Relaxed structures from a DFT study of Te on Al's site in Al (Fm-3m)

They can include metastable forms and reference structures, such as a clean host or a free molecule. Learned potentials proposed many of the starting structures, and made any amorphous part.

A periodic cell (Al215Te), relaxed in r2SCAN:
216
Lattice="0 11.9864 11.9864 11.9864 0 11.9864 11.9864 11.9864 0" pbc="T T T"
Te 0 0 0
Al 2.074 2.074 0
Al 4.016 4.016 0
Al 5.993 5.993 0
Al 7.97 7.97 0
Al 9.913 9.913 0
Al 4.015 2.011 2.011
Al 2.011 4.015 2.011
Al 9.975 7.972 2.011
Al 7.972 9.975 2.011
Al 2.074 0 2.074
Al 0 2.074 2.074
Al 11.986 9.913 2.074
Al 9.913 11.986 2.074
Al 4.016 0 4.016
Al 2.011 2.011 4.015
Al 0 4.016 4.016
Al 4.002 4.002 4.002
Al 5.993 5.993 3.996
Al 7.985 7.985 4.002
Al 11.986 7.97 4.016
Al 9.975 9.975 4.015
Al 7.97 11.986 4.016
Al 11.986 11.986 3.979
Al 5.993 0 5.993
Al 5.993 3.996 5.993
Al 0 5.993 5.993
Al 3.996 5.993 5.993
Al 7.991 5.993 5.993
Al 11.986 5.993 5.993
Al 5.993 7.991 5.993
Al 9.988 7.989 6
Al 13.985 7.989 6
Al 7.989 9.988 6
Al 11.986 9.99 5.993
Al 15.984 9.988 6
Al 5.993 11.986 5.993
Al 9.99 11.986 5.993
Al 13.983 11.986 5.993
Al 7.989 13.985 6
Al 11.986 13.983 5.993
Al 15.984 13.985 6
Al 9.988 15.984 6
Al 13.985 15.984 6
Al 7.97 0 7.97
Al 9.975 2.011 7.972
Al 7.985 4.002 7.985
Al 11.986 4.016 7.97
Al 5.993 5.993 7.991
Al 9.988 6 7.989
Al 13.985 6 7.989
Al 0 7.97 7.97
Al 4.002 7.985 7.985
Al 7.992 7.992 7.992
Al 11.986 7.993 7.993
Al 15.981 7.992 7.992
Al 2.011 9.975 7.972
Al 6 9.988 7.989
Al 9.99 9.99 7.993
Al 13.983 9.99 7.993
Al 17.973 9.988 7.989
Al 4.016 11.986 7.97
Al 7.993 11.986 7.993
Al 11.986 11.986 7.99
Al 15.979 11.986 7.993
Al 6 13.985 7.989
Al 9.99 13.983 7.993
Al 13.983 13.983 7.993
Al 17.973 13.985 7.989
Al 7.992 15.981 7.992
Al 11.986 15.979 7.993
Al 15.981 15.981 7.992
Al 9.988 17.973 7.989
Al 13.985 17.973 7.989
Al 9.913 0 9.913
Al 11.986 2.074 9.913
Al 0 9.913 9.913
Al 2.074 11.986 9.913
Al 7.972 2.011 9.975
Al 9.975 4.015 9.975
Al 7.989 6 9.988
Al 11.986 5.993 9.99
Al 15.984 6 9.988
Al 2.011 7.972 9.975
Al 6 7.989 9.988
Al 9.99 7.993 9.99
Al 13.983 7.993 9.99
Al 17.973 7.989 9.988
Al 4.015 9.975 9.975
Al 7.993 9.99 9.99
Al 11.986 9.989 9.989
Al 15.98 9.99 9.99
Al 5.993 11.986 9.99
Al 9.989 11.986 9.989
Al 13.984 11.986 9.989
Al 17.98 11.986 9.99
Al 7.993 13.983 9.99
Al 11.986 13.984 9.989
Al 15.98 13.983 9.99
Al 6 15.984 9.988
Al 9.99 15.98 9.99
Al 13.983 15.98 9.99
Al 17.973 15.984 9.988
Al 7.989 17.973 9.988
Al 11.986 17.98 9.99
Al 15.984 17.973 9.988
Al 9.913 2.074 11.986
Al 7.97 4.016 11.986
Al 11.986 3.979 11.986
Al 5.993 5.993 11.986
Al 9.99 5.993 11.986
Al 13.983 5.993 11.986
Al 4.016 7.97 11.986
Al 7.993 7.993 11.986
Al 11.986 7.99 11.986
Al 15.979 7.993 11.986
Al 2.074 9.913 11.986
Al 5.993 9.99 11.986
Al 9.989 9.989 11.986
Al 13.984 9.989 11.986
Al 17.98 9.99 11.986
Al 3.979 11.986 11.986
Al 7.99 11.986 11.986
Al 11.986 11.986 11.986
Al 15.983 11.986 11.986
Al 19.993 11.986 11.986
Al 5.993 13.983 11.986
Al 9.989 13.984 11.986
Al 13.984 13.984 11.986
Al 17.98 13.983 11.986
Al 7.993 15.979 11.986
Al 11.986 15.983 11.986
Al 15.979 15.979 11.986
Al 9.99 17.98 11.986
Al 13.983 17.98 11.986
Al 11.986 19.993 11.986
Al 7.989 6 13.985
Al 11.986 5.993 13.983
Al 15.984 6 13.985
Al 6 7.989 13.985
Al 9.99 7.993 13.983
Al 13.983 7.993 13.983
Al 17.973 7.989 13.985
Al 7.993 9.99 13.983
Al 11.986 9.989 13.984
Al 15.98 9.99 13.983
Al 5.993 11.986 13.983
Al 9.989 11.986 13.984
Al 13.984 11.986 13.984
Al 17.98 11.986 13.983
Al 7.993 13.983 13.983
Al 11.986 13.984 13.984
Al 15.98 13.983 13.983
Al 19.958 13.997 13.997
Al 6 15.984 13.985
Al 9.99 15.98 13.983
Al 13.983 15.98 13.983
Al 17.973 15.984 13.985
Al 21.962 16.001 13.997
Al 7.989 17.973 13.985
Al 11.986 17.98 13.983
Al 15.984 17.973 13.985
Al 13.997 19.958 13.997
Al 16.001 21.962 13.997
Al 9.988 6 15.984
Al 13.985 6 15.984
Al 7.992 7.992 15.981
Al 11.986 7.993 15.979
Al 15.981 7.992 15.981
Al 6 9.988 15.984
Al 9.99 9.99 15.98
Al 13.983 9.99 15.98
Al 17.973 9.988 15.984
Al 7.993 11.986 15.979
Al 11.986 11.986 15.983
Al 15.979 11.986 15.979
Al 6 13.985 15.984
Al 9.99 13.983 15.98
Al 13.983 13.983 15.98
Al 17.973 13.985 15.984
Al 21.962 13.997 16.001
Al 7.992 15.981 15.981
Al 11.986 15.979 15.979
Al 15.981 15.981 15.981
Al 19.971 15.988 15.988
Al 9.988 17.973 15.984
Al 13.985 17.973 15.984
Al 17.98 17.98 15.982
Al 15.988 19.971 15.988
Al 13.997 21.962 16.001
Al 9.988 7.989 17.973
Al 13.985 7.989 17.973
Al 7.989 9.988 17.973
Al 11.986 9.99 17.98
Al 15.984 9.988 17.973
Al 9.99 11.986 17.98
Al 13.983 11.986 17.98
Al 7.989 13.985 17.973
Al 11.986 13.983 17.98
Al 15.984 13.985 17.973
Al 9.988 15.984 17.973
Al 13.985 15.984 17.973
Al 17.98 15.982 17.98
Al 15.982 17.98 17.98
Al 19.977 17.98 17.98
Al 17.98 19.977 17.98
Al 11.986 11.986 19.993
Al 13.997 13.997 19.958
Al 15.988 15.988 19.971
Al 17.98 17.98 19.977
Al 19.971 19.971 19.971
Al 21.962 21.962 19.958
Al 16.001 13.997 21.962
Al 13.997 16.001 21.962
Al 21.962 19.958 21.962
Al 19.958 21.962 21.962
